Relaxed structures: Fm-3m LaSe(100) on P2/c MgWO4(010)

5 cells of LaSe(100) on 4 of MgWO4(010), with [031] along [100]; the film is strained by +2.1% and −3.2% in the plane and +0.4% along its normal. The learned potential PET-MAD placed the film on the substrate, for up to three pairs of terminations. DFT then relaxed up to 6 Å on each side of the interface, with the rest of the substrate held and the rest of the film rigid, and the same atoms of each slab alone.

The interface (20 La, 32 Mg, 128 O, 20 Se and 32 W atoms), relaxed in r2SCAN+rVV10:
232
Lattice="9.316 0 0 0.075 9.815 0 0 0 46.08" pbc="T T F"
O 3.467 2.796 6.519
O 8.125 2.796 6.519
O 1.235 4.578 6.515
O 5.893 4.578 6.515
O 3.505 7.704 6.519
O 8.163 7.704 6.519
O 1.273 9.485 6.515
O 5.931 9.485 6.515
Mg 4.661 1.234 7.064
Mg 9.319 1.234 7.064
Mg 4.698 6.141 7.064
Mg 9.356 6.141 7.064
W 2.349 3.686 7.578
W 7.007 3.686 7.578
W 2.386 8.594 7.578
W 7.044 8.594 7.578
O 3.353 0.274 8.098
O 8.011 0.274 8.098
O 1.312 2.193 8.1
O 5.97 2.193 8.1
O 3.391 5.181 8.098
O 8.049 5.181 8.098
O 1.349 7.1 8.1
O 6.007 7.1 8.1
O 3.371 2.739 9.282
O 8.03 2.739 9.282
O 1.337 4.63 9.278
O 5.995 4.63 9.278
O 3.409 7.646 9.282
O 8.067 7.646 9.282
O 1.375 9.537 9.278
O 6.033 9.537 9.278
W 2.339 1.23 9.749
W 6.997 1.23 9.749
W 2.376 6.137 9.749
W 7.034 6.137 9.749
Mg 0.028 3.682 10.541
Mg 4.686 3.682 10.541
Mg 0.066 8.589 10.541
Mg 4.724 8.589 10.541
O 1.146 1.978 10.85
O 5.804 1.978 10.85
O 1.184 6.886 10.85
O 5.842 6.886 10.85
O 3.526 0.475 10.851
O 8.184 0.475 10.851
O 3.563 5.383 10.851
O 8.221 5.383 10.851
O 3.554 2.935 12.21
O 8.212 2.935 12.21
O 1.161 4.426 12.21
O 5.819 4.426 12.21
O 3.591 7.843 12.21
O 8.249 7.843 12.21
O 1.198 9.333 12.21
O 5.856 9.333 12.21
Mg 0.009 1.227 12.487
Mg 4.667 1.227 12.487
Mg 0.047 6.134 12.487
Mg 4.705 6.134 12.487
W 2.357 3.681 13.319
W 7.015 3.681 13.319
W 2.395 8.588 13.319
W 7.053 8.588 13.319
O 3.345 0.318 13.746
O 8.003 0.318 13.746
O 1.331 2.136 13.746
O 5.989 2.136 13.746
O 3.383 5.225 13.746
O 8.041 5.225 13.746
O 1.369 7.044 13.746
O 6.027 7.044 13.746
O 3.364 2.771 14.957
O 8.022 2.771 14.957
O 1.35 4.59 14.957
O 6.008 4.59 14.957
O 3.401 7.679 14.957
O 8.059 7.679 14.957
O 1.388 9.497 14.957
O 6.046 9.497 14.957
W 2.338 1.227 15.385
W 6.996 1.227 15.385
W 2.376 6.134 15.385
W 7.034 6.134 15.385
Mg 0.028 3.681 16.216
Mg 4.686 3.681 16.216
Mg 0.066 8.588 16.216
Mg 4.724 8.588 16.216
O 3.535 0.482 16.494
O 8.193 0.482 16.494
O 1.142 1.972 16.494
O 5.8 1.972 16.494
O 3.572 5.389 16.494
O 8.23 5.389 16.494
O 1.179 6.88 16.494
O 5.837 6.88 16.494
O 3.554 2.935 17.861
O 8.212 2.935 17.861
O 1.161 4.426 17.861
O 5.819 4.426 17.861
O 3.591 7.843 17.861
O 8.249 7.843 17.861
O 1.198 9.333 17.861
O 5.856 9.333 17.861
Mg 0.009 1.227 18.138
Mg 4.667 1.227 18.138
Mg 0.047 6.134 18.138
Mg 4.705 6.134 18.138
W 2.357 3.681 18.97
W 7.015 3.681 18.97
W 2.395 8.588 18.97
W 7.053 8.588 18.97
O 3.345 0.318 19.398
O 8.003 0.318 19.398
O 1.331 2.136 19.398
O 5.989 2.136 19.398
O 3.383 5.225 19.398
O 8.041 5.225 19.398
O 1.369 7.044 19.398
O 6.027 7.044 19.398
O 3.364 2.771 20.608
O 8.022 2.771 20.608
O 1.35 4.59 20.608
O 6.008 4.59 20.608
O 3.401 7.679 20.608
O 8.059 7.679 20.608
O 1.388 9.497 20.608
O 6.046 9.497 20.608
W 2.338 1.227 21.036
W 6.996 1.227 21.036
W 2.376 6.134 21.036
W 7.034 6.134 21.036
Mg 0.028 3.681 21.868
Mg 4.686 3.681 21.868
Mg 0.066 8.588 21.868
Mg 4.724 8.588 21.868
O 3.535 0.482 22.145
O 8.193 0.482 22.145
O 1.142 1.972 22.145
O 5.8 1.972 22.145
O 3.572 5.389 22.145
O 8.23 5.389 22.145
O 1.179 6.88 22.145
O 5.837 6.88 22.145
O 3.55 2.929 23.504
O 8.207 2.928 23.495
O 1.164 4.434 23.504
O 5.825 4.431 23.5
O 3.602 7.808 23.488
O 8.2 7.799 23.527
O 1.188 9.368 23.487
O 5.904 9.377 23.526
Mg 9.319 1.244 23.834
Mg 4.714 1.254 23.754
Mg 4.712 6.115 23.834
Mg 9.317 6.109 23.753
W 2.357 3.681 24.614
W 7.019 3.679 24.62
W 2.396 8.59 24.552
W 7.052 8.589 24.66
O 3.467 0.259 25.014
O 1.247 7.105 25.014
O 1.36 2.154 25.136
O 5.984 2.158 25.135
O 3.355 5.207 25.139
O 8.049 5.198 25.135
O 8.152 0.173 25.215
O 5.88 7.184 25.217
O 8.046 2.688 26.229
O 3.471 2.794 26.224
O 1.243 4.567 26.225
O 5.985 4.672 26.232
O 3.256 7.642 26.232
O 1.533 9.538 26.232
O 8.021 7.574 26.313
O 6.087 9.597 26.312
W 2.65 1.145 26.644
W 2.061 6.219 26.641
W 6.832 1.378 26.837
W 7.195 5.983 26.836
Mg 4.964 8.156 26.825
Mg 9.144 9.013 26.826
Mg 0.231 3.292 27.263
Mg 4.475 4.077 27.255
O 3.763 0.401 27.85
O 0.95 6.968 27.847
O 1.582 1.939 27.945
O 3.128 5.428 27.946
O 8.087 0.442 28.043
O 5.93 2.52 28.002
O 8.105 4.838 28.003
O 5.941 6.912 28.047
La 3.181 1.603 29.941
La 7.015 3.691 29.909
La 1.528 5.762 29.939
La 5.248 7.462 30.226
La 8.854 9.722 30.223
Se 2.392 8.59 30.429
Se 0.459 2.862 30.489
Se 4.25 4.503 30.489
Se 5.955 0.646 30.564
Se 8.072 6.722 30.564
Se 3.248 1.706 33.269
Se 7.013 3.682 33.28
Se 1.462 5.657 33.269
Se 5.181 7.577 33.355
Se 8.919 9.601 33.355
La 6.037 0.729 33.508
La 0.481 2.734 33.493
La 4.228 4.628 33.493
La 7.989 6.634 33.508
La 2.392 8.589 33.48
Se 6.058 0.738 36.444
Se 0.483 2.701 36.444
Se 4.225 4.664 36.444
Se 7.966 6.627 36.444
Se 2.392 8.59 36.444
La 3.272 1.719 36.493
La 7.013 3.682 36.493
La 1.439 5.645 36.493
La 5.18 7.608 36.493
La 8.921 9.571 36.493
La 6.058 0.739 39.349
La 0.483 2.702 39.349
La 4.225 4.665 39.349
La 7.966 6.628 39.349
La 2.391 8.591 39.349
Se 3.272 1.722 39.657
Se 7.014 3.685 39.657
Se 1.439 5.648 39.657
Se 5.181 7.611 39.657
Se 8.922 9.574 39.657

The strained slab of Fm-3m LaSe(100) alone (20 La and 20 Se atoms), relaxed in r2SCAN+rVV10:
40
Lattice="9.316 0 0 0.075 9.815 0 0 0 23.04" pbc="T T F"
Se 6.06 0.743 6.777
Se 0.486 2.707 6.777
Se 4.227 4.67 6.777
Se 7.968 6.633 6.779
Se 2.394 8.595 6.778
La 3.273 1.725 7.1
La 7.014 3.687 7.1
La 1.44 5.65 7.1
La 5.181 7.614 7.1
La 8.923 9.578 7.1
La 6.06 0.741 9.92
La 0.485 2.704 9.92
La 4.226 4.666 9.92
La 7.967 6.629 9.922
La 2.394 8.594 9.921
Se 3.273 1.722 10.046
Se 7.014 3.685 10.045
Se 1.44 5.649 10.045
Se 5.181 7.611 10.045
Se 8.922 9.574 10.045
Se 6.059 0.737 13.009
Se 0.484 2.7 13.009
Se 4.225 4.663 13.009
Se 7.967 6.626 13.009
Se 2.392 8.589 13.009
La 3.272 1.718 13.058
La 7.014 3.681 13.058
La 1.439 5.644 13.058
La 5.181 7.607 13.058
La 8.922 9.57 13.058
La 6.059 0.738 15.914
La 0.484 2.701 15.914
La 4.225 4.664 15.914
La 7.967 6.627 15.914
La 2.392 8.59 15.914
Se 3.273 1.721 16.222
Se 7.014 3.684 16.222
Se 1.44 5.647 16.222
Se 5.181 7.61 16.222
Se 8.923 9.573 16.222
